Relaxed structures from a DFT study of these cases:
- MoOF4 adsorbed on a full inhibitor layer of acetic acid (bound by AcOH → C2H3O2* + ½ H2; 5.6 per nm²) on bare TiN(100)
- the reaction [C2H3O2]* + MoOF4 → F* + [C2H3O2]MoOF3* at a full inhibitor layer of acetic acid (bound by AcOH → C2H3O2* + ½ H2; 5.6 per nm²) on bare TiN(100)
- the reaction MoOF4 → MoOF3* + F* at a full inhibitor layer of acetic acid (bound by AcOH → C2H3O2* + ½ H2; 5.6 per nm²) on bare TiN(100)
- MoOF4 adsorbed on a full inhibitor layer of acetic acid (bound by AcOH → C2H3O2* + ½ H2; 5.6 per nm²), less one molecule per cell, on bare TiN(100)
- the reaction MoOF4 → MoOF3* + F* at a full inhibitor layer of acetic acid (bound by AcOH → C2H3O2* + ½ H2; 5.6 per nm²), less one molecule per cell, on bare TiN(100)

They can include metastable forms and reference structures, such as a clean host or a free molecule. Learned potentials proposed many of the starting structures, and made any amorphous part.

A slab (C20F4H30MoN80O21Ti80, net moment 1 μB), relaxed in r2SCAN+rVV10 with the first 80 atoms held:
236
Lattice="13.3585 0 0 0 13.3585 0 0 0 27.5" pbc="T T F"
N 0 0 6
N 6.679 0 6
Ti 4.676 0.668 6
Ti 11.355 0.668 6
N 2.672 1.336 6
N 9.351 1.336 6
Ti 0.668 2.004 6
Ti 7.347 2.004 6
N 5.343 2.672 6
N 12.023 2.672 6
Ti 3.34 3.34 6
Ti 10.019 3.34 6
N 1.336 4.008 6
N 8.015 4.008 6
Ti 6.011 4.676 6
Ti 12.691 4.676 6
N 4.008 5.343 6
N 10.687 5.343 6
Ti 2.004 6.011 6
Ti 8.683 6.011 6
N 0 6.679 6
N 6.679 6.679 6
Ti 4.676 7.347 6
Ti 11.355 7.347 6
N 2.672 8.015 6
N 9.351 8.015 6
Ti 0.668 8.683 6
Ti 7.347 8.683 6
N 5.343 9.351 6
N 12.023 9.351 6
Ti 3.34 10.019 6
Ti 10.019 10.019 6
N 1.336 10.687 6
N 8.015 10.687 6
Ti 6.011 11.355 6
Ti 12.691 11.355 6
N 4.008 12.023 6
N 10.687 12.023 6
Ti 2.004 12.691 6
Ti 8.683 12.691 6
Ti 0 0 8.112
Ti 6.679 0 8.112
N 4.676 0.668 8.112
N 11.355 0.668 8.112
Ti 2.672 1.336 8.112
Ti 9.351 1.336 8.112
N 0.668 2.004 8.112
N 7.347 2.004 8.112
Ti 5.343 2.672 8.112
Ti 12.023 2.672 8.112
N 3.34 3.34 8.112
N 10.019 3.34 8.112
Ti 1.336 4.008 8.112
Ti 8.015 4.008 8.112
N 6.011 4.676 8.112
N 12.691 4.676 8.112
Ti 4.008 5.343 8.112
Ti 10.687 5.343 8.112
N 2.004 6.011 8.112
N 8.683 6.011 8.112
Ti 0 6.679 8.112
Ti 6.679 6.679 8.112
N 4.676 7.347 8.112
N 11.355 7.347 8.112
Ti 2.672 8.015 8.112
Ti 9.351 8.015 8.112
N 0.668 8.683 8.112
N 7.347 8.683 8.112
Ti 5.343 9.351 8.112
Ti 12.023 9.351 8.112
N 3.34 10.019 8.112
N 10.019 10.019 8.112
Ti 1.336 10.687 8.112
Ti 8.015 10.687 8.112
N 6.011 11.355 8.112
N 12.691 11.355 8.112
Ti 4.008 12.023 8.112
Ti 10.687 12.023 8.112
N 2.004 12.691 8.112
N 8.683 12.691 8.112
Ti 4.671 0.67 10.223
Ti 11.353 0.661 10.228
Ti 0.662 2.001 10.23
Ti 7.356 1.995 10.216
N 5.346 2.67 10.247
Ti 3.337 3.344 10.219
Ti 10.021 3.341 10.226
N 8.015 4.003 10.25
Ti 6.01 4.676 10.205
Ti 12.691 4.674 10.234
N 4.005 5.348 10.249
Ti 1.997 6.01 10.223
Ti 8.681 6.007 10.22
N 6.674 6.68 10.25
Ti 11.362 7.344 10.224
Ti 4.667 7.358 10.218
Ti 0.67 8.697 10.223
Ti 7.349 8.678 10.22
Ti 3.332 10.03 10.227
Ti 10.015 10.014 10.223
Ti 6.009 11.354 10.218
Ti 12.706 11.358 10.227
Ti 2.007 12.686 10.225
Ti 8.685 12.686 10.23
N 0.003 0.001 10.265
N 2.669 1.338 10.26
N 9.356 1.332 10.26
N 12.021 2.671 10.26
N 1.333 4.006 10.26
N 10.688 5.344 10.258
N 0.002 6.681 10.264
N 2.668 8.019 10.259
N 9.353 8.009 10.255
N 5.34 9.354 10.257
N 12.021 9.353 10.258
N 1.341 10.691 10.261
N 8.014 10.685 10.256
N 4.008 12.026 10.265
N 10.689 12.017 10.263
N 6.68 13.356 10.252
N 6.01 4.676 12.232
N 6.013 11.355 12.242
N 11.356 0.641 12.284
N 4.666 0.705 12.28
N 0.646 2.002 12.29
N 7.364 1.976 12.279
N 3.37 3.358 12.287
N 10 3.365 12.284
N 2.015 5.988 12.285
N 8.649 5.993 12.292
N 4.656 7.378 12.281
N 11.377 7.357 12.289
N 7.354 8.647 12.284
N 0.654 8.706 12.263
N 3.349 10.027 12.339
N 9.989 9.996 12.276
N 12.71 11.358 12.271
N 2.022 12.695 12.318
Ti 9.358 1.321 12.382
Ti 2.678 1.364 12.379
Ti 5.353 2.677 12.35
Ti 12.014 2.671 12.372
Ti 1.335 4.005 12.383
Ti 8.006 4.002 12.356
N 12.692 4.68 12.36
Ti 4.012 5.343 12.356
Ti 10.681 5.35 12.373
Ti 0.003 6.673 12.392
Ti 6.668 6.669 12.359
Ti 2.669 8.021 12.375
Ti 9.34 7.991 12.367
Ti 5.346 9.353 12.372
Ti 12.026 9.358 12.372
Ti 8.011 10.672 12.37
Ti 4.015 12.04 12.395
Ti 10.681 12.016 12.381
N 8.686 12.682 12.364
Ti 0.009 13.355 12.4
Ti 6.693 13.357 12.364
Ti 1.343 10.688 12.537
F 1.275 10.579 14.315
O 13.349 0.024 14.375
O 9.656 1.568 14.387
O 2.571 1.712 14.374
O 11.649 2.6 14.378
O 5.667 2.833 14.361
O 1.533 3.701 14.382
O 7.676 3.836 14.371
O 4.306 5.555 14.361
O 10.507 5.667 14.38
O 6.309 6.565 14.374
O 0.311 6.902 14.367
O 9.489 7.669 14.385
O 2.339 7.856 14.362
O 5.684 9.49 14.366
O 11.775 9.63 14.368
O 7.704 10.467 14.373
O 10.791 11.643 14.37
O 4.354 12.287 14.374
O 6.37 13.264 14.35
C 10.576 2.242 14.941
C 6.678 3.314 14.949
C 5.239 6.189 14.938
C 11.138 10.564 14.941
C 5.321 12.872 14.947
C 2.092 2.725 14.965
C 10.032 6.682 14.966
C 1.303 7.437 14.956
C 6.71 9.94 14.956
C 0.242 13.124 15.578
O 1.367 12.676 15.946
H 11.565 0.015 16.146
C 10.339 2.693 16.349
H 9.611 3.506 16.285
H 9.858 9.665 16.31
C 6.707 3.245 16.447
C 5.039 6.558 16.374
C 1.209 7.609 16.434
H 4.606 7.564 16.375
C 6.759 9.82 16.448
C 10.708 10.351 16.355
C 5.22 13.125 16.413
C 2.228 2.788 16.454
C 10.16 6.739 16.457
C 12.553 0.1 16.596
H 4.392 0.457 16.587
H 0.599 8.5 16.615
H 7.319 2.384 16.725
H 3.176 3.291 16.668
H 11.062 7.315 16.684
H 7.224 8.858 16.68
H 6.147 0.183 16.798
H 11.253 3.07 16.801
H 10.383 11.283 16.808
H 12.714 1.139 16.897
H 2.265 1.792 16.893
H 9.901 1.894 16.946
H 5.708 3.104 16.851
H 1.429 3.389 16.884
H 7.177 4.136 16.86
H 10.276 5.743 16.875
H 4.338 5.881 16.859
H 5.987 6.595 16.906
H 0.708 6.752 16.883
H 9.31 7.256 16.9
H 2.187 7.778 16.875
H 5.753 9.827 16.865
H 11.507 9.895 16.934
O 3.221 10.535 16.891
H 7.373 10.61 16.876
H 4.965 12.203 16.933
F 0.273 10.655 17.211
Mo 1.979 11.48 17.477
H 12.628 12.824 17.476
F 2.622 13.125 18.196
F 1.752 10.96 19.274

A slab (C18F4H27MoN80O19Ti80), relaxed in r2SCAN+rVV10 with the first 80 atoms held:
229
Lattice="13.3585 0 0 0 13.3585 0 0 0 25" pbc="T T F"
N 0 0 6
N 6.679 0 6
Ti 4.676 0.668 6
Ti 11.355 0.668 6
N 2.672 1.336 6
N 9.351 1.336 6
Ti 0.668 2.004 6
Ti 7.347 2.004 6
N 5.343 2.672 6
N 12.023 2.672 6
Ti 3.34 3.34 6
Ti 10.019 3.34 6
N 1.336 4.008 6
N 8.015 4.008 6
Ti 6.011 4.676 6
Ti 12.691 4.676 6
N 4.008 5.343 6
N 10.687 5.343 6
Ti 2.004 6.011 6
Ti 8.683 6.011 6
N 0 6.679 6
N 6.679 6.679 6
Ti 4.676 7.347 6
Ti 11.355 7.347 6
N 2.672 8.015 6
N 9.351 8.015 6
Ti 0.668 8.683 6
Ti 7.347 8.683 6
N 5.343 9.351 6
N 12.023 9.351 6
Ti 3.34 10.019 6
Ti 10.019 10.019 6
N 1.336 10.687 6
N 8.015 10.687 6
Ti 6.011 11.355 6
Ti 12.691 11.355 6
N 4.008 12.023 6
N 10.687 12.023 6
Ti 2.004 12.691 6
Ti 8.683 12.691 6
Ti 0 0 8.112
Ti 6.679 0 8.112
N 4.676 0.668 8.112
N 11.355 0.668 8.112
Ti 2.672 1.336 8.112
Ti 9.351 1.336 8.112
N 0.668 2.004 8.112
N 7.347 2.004 8.112
Ti 5.343 2.672 8.112
Ti 12.023 2.672 8.112
N 3.34 3.34 8.112
N 10.019 3.34 8.112
Ti 1.336 4.008 8.112
Ti 8.015 4.008 8.112
N 6.011 4.676 8.112
N 12.691 4.676 8.112
Ti 4.008 5.343 8.112
Ti 10.687 5.343 8.112
N 2.004 6.011 8.112
N 8.683 6.011 8.112
Ti 0 6.679 8.112
Ti 6.679 6.679 8.112
N 4.676 7.347 8.112
N 11.355 7.347 8.112
Ti 2.672 8.015 8.112
Ti 9.351 8.015 8.112
N 0.668 8.683 8.112
N 7.347 8.683 8.112
Ti 5.343 9.351 8.112
Ti 12.023 9.351 8.112
N 3.34 10.019 8.112
N 10.019 10.019 8.112
Ti 1.336 10.687 8.112
Ti 8.015 10.687 8.112
N 6.011 11.355 8.112
N 12.691 11.355 8.112
Ti 4.008 12.023 8.112
Ti 10.687 12.023 8.112
N 2.004 12.691 8.112
N 8.683 12.691 8.112
Ti 4.675 0.673 10.221
Ti 11.357 0.662 10.234
Ti 0.665 2.007 10.225
Ti 7.355 1.995 10.22
N 5.347 2.672 10.248
Ti 3.341 3.347 10.22
Ti 10.021 3.343 10.235
Ti 6.014 4.676 10.209
Ti 12.692 4.678 10.243
Ti 2 6.012 10.228
Ti 8.684 6.003 10.223
Ti 11.362 7.343 10.227
Ti 4.665 7.358 10.223
Ti 0.668 8.69 10.229
Ti 7.347 8.675 10.223
Ti 3.34 10.024 10.235
Ti 10.013 10.01 10.22
Ti 6.011 11.353 10.217
Ti 12.691 11.355 10.217
Ti 2.01 12.699 10.221
Ti 8.681 12.682 10.23
N 0.002 0.001 10.253
N 2.672 1.344 10.254
N 9.356 1.332 10.255
N 12.021 2.672 10.261
N 1.334 4.009 10.262
N 8.017 4.001 10.254
N 4.007 5.349 10.252
N 10.689 5.343 10.263
N 0.003 6.681 10.263
N 6.675 6.678 10.251
N 2.667 8.021 10.261
N 9.352 8.006 10.257
N 5.342 9.352 10.257
N 12.021 9.351 10.257
N 1.34 10.693 10.257
N 8.013 10.681 10.253
N 4.009 12.026 10.255
N 10.684 12.018 10.254
N 6.68 13.356 10.254
N 6.012 4.674 12.237
N 6.011 11.354 12.244
N 12.69 11.357 12.242
N 11.362 0.643 12.327
N 4.668 0.705 12.282
Ti 9.352 1.314 12.338
N 0.652 1.991 12.283
N 7.358 1.972 12.277
Ti 12.022 2.671 12.349
N 3.371 3.359 12.289
N 10.012 3.352 12.323
N 2.017 5.991 12.294
N 8.653 5.989 12.293
N 4.658 7.379 12.286
N 11.379 7.362 12.29
N 7.356 8.643 12.284
N 0.655 8.722 12.295
N 9.988 9.994 12.282
N 2.036 12.716 12.281
N 8.677 12.674 12.349
Ti 2.678 1.359 12.37
Ti 5.355 2.678 12.357
Ti 1.341 4.006 12.383
Ti 8.015 3.997 12.366
N 12.695 4.679 12.364
Ti 4.011 5.348 12.357
Ti 10.686 5.341 12.385
Ti 0.007 6.68 12.382
Ti 6.669 6.668 12.358
Ti 2.664 8.034 12.377
Ti 9.343 7.992 12.372
Ti 5.341 9.357 12.37
Ti 12.02 9.363 12.373
N 3.342 10.031 12.363
Ti 1.342 10.705 12.373
Ti 8.014 10.673 12.364
Ti 4.012 12.039 12.367
Ti 10.68 12.012 12.365
Ti -0.001 13.355 12.365
Ti 6.682 13.351 12.365
F 9.479 1.395 14.378
O 2.545 1.68 14.384
F 11.894 2.538 14.388
O 5.681 2.805 14.371
O 1.524 3.679 14.377
O 7.698 3.791 14.366
O 4.316 5.541 14.366
O 10.529 5.683 14.375
O 6.328 6.54 14.375
O 0.313 6.888 14.382
O 9.493 7.675 14.387
O 2.327 7.884 14.391
O 5.7 9.486 14.384
O 11.818 9.678 14.382
O 7.727 10.454 14.367
O 1.214 11.061 14.378
O 10.813 11.684 14.363
O 4.309 12.259 14.375
O 0.196 13.059 14.361
O 6.334 13.227 14.371
C 5.281 6.117 14.947
C 2.036 2.684 14.969
C 6.723 3.234 14.951
C 10.041 6.689 14.967
C 1.299 7.426 14.967
C 6.749 9.906 14.954
C 11.241 10.652 14.957
C 0.788 12.106 14.952
C 5.292 12.808 14.952
Mo 10.707 1.896 15.873
C 6.824 3.042 16.433
C 5.157 6.349 16.423
C 6.863 9.718 16.437
C 11.024 10.565 16.435
C 1.024 12.25 16.421
C 5.205 13.001 16.436
C 1.998 2.682 16.463
C 10.163 6.726 16.458
H 4.736 7.352 16.546
C 1.21 7.546 16.458
H 1.918 12.871 16.532
H 4.754 0.625 16.602
H 7.287 2.065 16.602
O 10.11 3.251 16.614
H 7.337 8.745 16.598
H 10.151 9.923 16.586
F 12.327 1.414 16.741
H 11.139 7.162 16.691
H 0.427 8.275 16.685
F 9.937 0.405 16.755
H 1.042 2.24 16.763
H 2.038 3.7 16.843
H 2.806 2.078 16.87
H 5.835 3.038 16.889
H 7.471 3.794 16.878
H 4.476 5.63 16.873
H 10.137 5.716 16.863
H 6.133 6.327 16.904
H 0.904 6.591 16.886
H 9.391 7.355 16.897
H 2.151 7.882 16.884
H 5.881 9.702 16.904
H 11.874 10.088 16.92
H 7.497 10.487 16.873
H 1.213 11.282 16.88
H 10.817 11.547 16.853
H 4.564 12.247 16.887
H 0.196 12.778 16.892
H 6.197 13.002 16.884

A slab (C18F4H27MoN80O19Ti80, net moment 1 μB), relaxed in r2SCAN+rVV10 with the first 80 atoms held:
229
Lattice="13.3585 0 0 0 13.3585 0 0 0 25" pbc="T T F"
N 0 0 6
N 6.679 0 6
Ti 4.676 0.668 6
Ti 11.355 0.668 6
N 2.672 1.336 6
N 9.351 1.336 6
Ti 0.668 2.004 6
Ti 7.347 2.004 6
N 5.343 2.672 6
N 12.023 2.672 6
Ti 3.34 3.34 6
Ti 10.019 3.34 6
N 1.336 4.008 6
N 8.015 4.008 6
Ti 6.011 4.676 6
Ti 12.691 4.676 6
N 4.008 5.343 6
N 10.687 5.343 6
Ti 2.004 6.011 6
Ti 8.683 6.011 6
N 0 6.679 6
N 6.679 6.679 6
Ti 4.676 7.347 6
Ti 11.355 7.347 6
N 2.672 8.015 6
N 9.351 8.015 6
Ti 0.668 8.683 6
Ti 7.347 8.683 6
N 5.343 9.351 6
N 12.023 9.351 6
Ti 3.34 10.019 6
Ti 10.019 10.019 6
N 1.336 10.687 6
N 8.015 10.687 6
Ti 6.011 11.355 6
Ti 12.691 11.355 6
N 4.008 12.023 6
N 10.687 12.023 6
Ti 2.004 12.691 6
Ti 8.683 12.691 6
Ti 0 0 8.112
Ti 6.679 0 8.112
N 4.676 0.668 8.112
N 11.355 0.668 8.112
Ti 2.672 1.336 8.112
Ti 9.351 1.336 8.112
N 0.668 2.004 8.112
N 7.347 2.004 8.112
Ti 5.343 2.672 8.112
Ti 12.023 2.672 8.112
N 3.34 3.34 8.112
N 10.019 3.34 8.112
Ti 1.336 4.008 8.112
Ti 8.015 4.008 8.112
N 6.011 4.676 8.112
N 12.691 4.676 8.112
Ti 4.008 5.343 8.112
Ti 10.687 5.343 8.112
N 2.004 6.011 8.112
N 8.683 6.011 8.112
Ti 0 6.679 8.112
Ti 6.679 6.679 8.112
N 4.676 7.347 8.112
N 11.355 7.347 8.112
Ti 2.672 8.015 8.112
Ti 9.351 8.015 8.112
N 0.668 8.683 8.112
N 7.347 8.683 8.112
Ti 5.343 9.351 8.112
Ti 12.023 9.351 8.112
N 3.34 10.019 8.112
N 10.019 10.019 8.112
Ti 1.336 10.687 8.112
Ti 8.015 10.687 8.112
N 6.011 11.355 8.112
N 12.691 11.355 8.112
Ti 4.008 12.023 8.112
Ti 10.687 12.023 8.112
N 2.004 12.691 8.112
N 8.683 12.691 8.112
Ti 4.675 0.672 10.22
Ti 11.356 0.66 10.235
Ti 0.666 2.007 10.224
Ti 7.353 1.996 10.22
N 5.346 2.672 10.248
Ti 3.34 3.347 10.22
Ti 10.021 3.344 10.235
Ti 6.014 4.676 10.209
Ti 12.692 4.678 10.244
Ti 2 6.013 10.227
Ti 8.684 6.004 10.224
Ti 11.361 7.343 10.227
Ti 4.665 7.357 10.222
Ti 0.668 8.69 10.228
Ti 7.346 8.676 10.223
Ti 3.34 10.024 10.234
Ti 10.014 10.011 10.22
Ti 6.01 11.353 10.216
Ti 12.691 11.355 10.217
Ti 2.009 12.699 10.221
Ti 8.681 12.682 10.231
N 0.002 0.001 10.254
N 2.672 1.344 10.254
N 9.355 1.332 10.253
N 12.021 2.672 10.259
N 1.334 4.009 10.262
N 8.016 4.002 10.254
N 4.007 5.349 10.252
N 10.689 5.343 10.264
N 0.002 6.682 10.263
N 6.675 6.678 10.252
N 2.667 8.021 10.261
N 9.352 8.006 10.257
N 5.342 9.352 10.258
N 12.02 9.351 10.258
N 1.339 10.693 10.258
N 8.013 10.681 10.254
N 4.009 12.026 10.256
N 10.684 12.018 10.254
N 6.68 13.356 10.254
N 6.012 4.674 12.238
N 6.011 11.354 12.244
N 12.69 11.357 12.242
N 11.36 0.645 12.331
N 4.668 0.704 12.282
Ti 9.354 1.315 12.323
N 0.652 1.991 12.284
N 7.357 1.972 12.277
Ti 12.019 2.67 12.335
N 10.013 3.347 12.329
N 3.37 3.359 12.289
N 2.017 5.991 12.294
N 8.653 5.989 12.295
N 4.658 7.378 12.287
N 11.378 7.362 12.29
N 7.356 8.644 12.285
N 0.655 8.722 12.295
N 9.989 9.995 12.283
N 2.035 12.716 12.282
Ti 2.678 1.359 12.371
Ti 5.355 2.677 12.358
Ti 1.34 4.005 12.384
Ti 8.014 3.996 12.366
N 12.694 4.679 12.367
Ti 4.011 5.348 12.358
Ti 10.686 5.342 12.386
Ti 0.007 6.679 12.384
Ti 6.669 6.668 12.36
Ti 2.664 8.034 12.379
Ti 9.343 7.992 12.372
Ti 5.341 9.357 12.372
Ti 12.019 9.363 12.373
N 3.342 10.031 12.364
Ti 1.341 10.705 12.374
Ti 8.014 10.674 12.366
Ti 4.012 12.039 12.369
Ti 10.68 12.013 12.366
N 8.677 12.675 12.351
Ti -0.001 13.355 12.366
Ti 6.682 13.351 12.367
F 9.47 1.379 14.398
O 2.548 1.68 14.386
F 11.913 2.532 14.408
O 5.68 2.807 14.373
O 1.527 3.68 14.38
O 7.699 3.787 14.371
O 4.315 5.541 14.368
O 10.528 5.683 14.38
O 6.327 6.539 14.377
O 0.313 6.888 14.384
O 9.495 7.677 14.389
O 2.328 7.883 14.391
O 5.7 9.486 14.385
O 11.818 9.678 14.383
O 7.727 10.454 14.37
O 1.214 11.06 14.379
O 10.815 11.685 14.368
O 4.309 12.258 14.377
O 0.196 13.059 14.366
O 6.334 13.227 14.373
C 5.28 6.116 14.949
C 2.046 2.688 14.97
C 6.722 3.233 14.954
C 10.043 6.691 14.969
C 1.299 7.426 14.968
C 6.749 9.904 14.955
C 11.243 10.652 14.959
C 0.791 12.105 14.954
C 5.293 12.806 14.954
Mo 10.709 1.894 15.861
C 6.819 3.041 16.437
C 5.157 6.348 16.425
C 6.863 9.711 16.438
C 11.026 10.56 16.437
C 1.036 12.249 16.423
C 5.207 12.996 16.439
C 2.029 2.695 16.466
C 10.171 6.735 16.46
H 4.743 7.353 16.55
C 1.21 7.549 16.459
H 1.931 12.87 16.528
H 4.763 0.622 16.608
H 7.273 2.059 16.607
O 10.113 3.254 16.592
H 7.326 8.733 16.596
H 10.148 9.924 16.586
F 12.316 1.429 16.742
H 11.152 7.162 16.687
H 0.442 8.293 16.683
F 9.928 0.428 16.76
H 1.078 2.258 16.785
H 2.078 3.716 16.838
H 2.843 2.093 16.865
H 5.829 3.044 16.89
H 7.469 3.789 16.883
H 4.472 5.632 16.874
H 10.134 5.729 16.871
H 6.133 6.319 16.905
H 0.887 6.601 16.889
H 9.408 7.376 16.898
H 2.157 7.87 16.885
H 5.88 9.703 16.905
H 11.873 10.075 16.92
H 7.505 10.473 16.876
H 1.228 11.281 16.88
H 10.826 11.541 16.861
H 4.56 12.244 16.887
H 0.211 12.776 16.9
H 6.199 12.989 16.886

A slab (C18F4H27MoN80O19Ti80), relaxed in r2SCAN+rVV10 with the first 80 atoms held:
229
Lattice="13.3585 0 0 0 13.3585 0 0 0 25" pbc="T T F"
N 0 0 6
N 6.679 0 6
Ti 4.676 0.668 6
Ti 11.355 0.668 6
N 2.672 1.336 6
N 9.351 1.336 6
Ti 0.668 2.004 6
Ti 7.347 2.004 6
N 5.343 2.672 6
N 12.023 2.672 6
Ti 3.34 3.34 6
Ti 10.019 3.34 6
N 1.336 4.008 6
N 8.015 4.008 6
Ti 6.011 4.676 6
Ti 12.691 4.676 6
N 4.008 5.343 6
N 10.687 5.343 6
Ti 2.004 6.011 6
Ti 8.683 6.011 6
N 0 6.679 6
N 6.679 6.679 6
Ti 4.676 7.347 6
Ti 11.355 7.347 6
N 2.672 8.015 6
N 9.351 8.015 6
Ti 0.668 8.683 6
Ti 7.347 8.683 6
N 5.343 9.351 6
N 12.023 9.351 6
Ti 3.34 10.019 6
Ti 10.019 10.019 6
N 1.336 10.687 6
N 8.015 10.687 6
Ti 6.011 11.355 6
Ti 12.691 11.355 6
N 4.008 12.023 6
N 10.687 12.023 6
Ti 2.004 12.691 6
Ti 8.683 12.691 6
Ti 0 0 8.112
Ti 6.679 0 8.112
N 4.676 0.668 8.112
N 11.355 0.668 8.112
Ti 2.672 1.336 8.112
Ti 9.351 1.336 8.112
N 0.668 2.004 8.112
N 7.347 2.004 8.112
Ti 5.343 2.672 8.112
Ti 12.023 2.672 8.112
N 3.34 3.34 8.112
N 10.019 3.34 8.112
Ti 1.336 4.008 8.112
Ti 8.015 4.008 8.112
N 6.011 4.676 8.112
N 12.691 4.676 8.112
Ti 4.008 5.343 8.112
Ti 10.687 5.343 8.112
N 2.004 6.011 8.112
N 8.683 6.011 8.112
Ti 0 6.679 8.112
Ti 6.679 6.679 8.112
N 4.676 7.347 8.112
N 11.355 7.347 8.112
Ti 2.672 8.015 8.112
Ti 9.351 8.015 8.112
N 0.668 8.683 8.112
N 7.347 8.683 8.112
Ti 5.343 9.351 8.112
Ti 12.023 9.351 8.112
N 3.34 10.019 8.112
N 10.019 10.019 8.112
Ti 1.336 10.687 8.112
Ti 8.015 10.687 8.112
N 6.011 11.355 8.112
N 12.691 11.355 8.112
Ti 4.008 12.023 8.112
Ti 10.687 12.023 8.112
N 2.004 12.691 8.112
N 8.683 12.691 8.112
Ti 4.678 0.673 10.219
Ti 11.362 0.68 10.231
N 9.355 1.329 10.246
Ti 0.651 2.011 10.227
Ti 7.357 1.999 10.22
N 5.348 2.672 10.248
Ti 3.342 3.344 10.22
Ti 10.035 3.332 10.237
Ti 6.015 4.673 10.208
Ti 12.685 4.668 10.237
Ti 1.998 6.015 10.228
Ti 8.685 6.001 10.226
Ti 11.363 7.344 10.231
Ti 4.666 7.355 10.221
Ti 0.666 8.692 10.228
Ti 7.346 8.673 10.22
Ti 3.338 10.023 10.232
Ti 10.01 10.005 10.221
Ti 6.009 11.351 10.213
Ti 12.693 11.358 10.219
Ti 2.012 12.701 10.222
Ti 8.679 12.684 10.234
N 6.679 13.356 10.249
N 0.003 0.001 10.256
N 2.67 1.345 10.259
N 12.022 2.674 10.269
N 1.335 4.01 10.261
N 8.023 4 10.26
N 4.007 5.348 10.252
N 10.688 5.343 10.265
N 0 6.679 10.266
N 6.677 6.676 10.251
N 2.667 8.02 10.26
N 9.352 8.004 10.255
N 5.341 9.351 10.255
N 12.019 9.354 10.257
N 1.339 10.694 10.255
N 8.012 10.68 10.251
N 4.008 12.026 10.258
N 10.684 12.022 10.251
N 6.016 4.672 12.24
N 6.01 11.352 12.24
N 11.372 0.649 12.318
N 4.665 0.705 12.287
Ti 9.356 1.323 12.327
N 0.649 1.994 12.271
N 7.359 1.971 12.277
N 10.021 3.338 12.337
N 3.373 3.358 12.289
N 12.692 4.68 12.348
N 2.016 5.992 12.295
N 8.653 5.988 12.294
N 4.659 7.377 12.284
N 11.379 7.366 12.298
N 7.353 8.641 12.276
N 0.652 8.721 12.298
N 9.986 10.007 12.299
N 12.682 11.367 12.255
Ti 10.671 11.999 12.308
N 2.039 12.715 12.278
N 8.671 12.657 12.332
Ti 2.691 1.36 12.375
Ti 5.36 2.676 12.361
Ti 1.341 4.016 12.373
Ti 8.008 3.996 12.377
Ti 4.015 5.346 12.358
Ti 10.688 5.337 12.385
Ti 0.004 6.703 12.384
Ti 6.672 6.669 12.357
Ti 2.664 8.03 12.378
Ti 9.351 7.995 12.369
Ti 5.335 9.355 12.37
Ti 12.009 9.384 12.361
N 3.343 10.03 12.363
Ti 1.341 10.698 12.368
Ti 8.008 10.668 12.367
Ti 4.013 12.038 12.376
Ti 6.684 13.347 12.357
Ti 13.355 13.35 12.372
Ti 12.026 2.665 12.562
O 9.424 1.04 14.382
O 2.482 1.668 14.381
F 12.04 2.584 14.354
O 5.684 2.803 14.373
O 1.499 3.685 14.364
O 7.694 3.799 14.373
O 4.318 5.545 14.366
O 10.496 5.674 14.375
O 6.331 6.541 14.378
O 0.322 6.876 14.385
O 9.47 7.673 14.39
O 2.342 7.859 14.389
O 5.692 9.47 14.376
O 11.767 9.785 14.371
O 7.722 10.422 14.36
O 1.234 11.031 14.366
O 4.338 12.257 14.382
O 0.246 13.043 14.366
O 6.367 13.217 14.362
O 10.733 11.773 14.565
C 5.282 6.123 14.948
C 6.753 9.858 14.947
C 0.848 12.091 14.944
C 1.894 2.637 14.952
C 6.711 3.255 14.96
C 9.946 6.647 14.964
C 1.339 7.352 14.97
C 5.335 12.787 14.957
C 11.218 10.671 15.062
Mo 9.933 0.127 15.733
C 1.59 2.516 16.41
C 6.787 3.122 16.448
C 5.142 6.361 16.422
C 6.893 9.608 16.417
C 1.175 12.238 16.396
H 2.153 12.725 16.439
C 5.285 12.943 16.446
F 11.649 0.138 16.515
H 0.594 2.066 16.482
C 9.814 6.551 16.454
C 1.373 7.276 16.466
H 4.57 7.287 16.537
H 7.477 8.689 16.523
C 11.102 10.424 16.533
F 8.722 12.248 16.494
H 4.817 0.552 16.652
H 7.415 2.257 16.681
H 8.908 5.973 16.659
H 1.919 6.368 16.735
H 11.673 9.536 16.792
H 10.048 10.274 16.772
H 2.305 1.867 16.911
H 5.797 2.979 16.876
H 1.549 3.499 16.876
H 7.282 3.99 16.881
H 4.58 5.554 16.888
H 10.655 6.003 16.873
H 6.112 6.491 16.895
H 0.366 7.203 16.871
H 9.713 7.536 16.903
H 1.906 8.13 16.878
H 5.921 9.461 16.881
H 7.443 10.422 16.884
H 1.261 11.261 16.868
H 4.672 12.163 16.893
H 0.443 12.867 16.895
H 6.291 12.949 16.862
F 9.41 1.303 17.131
H 11.453 11.282 17.107
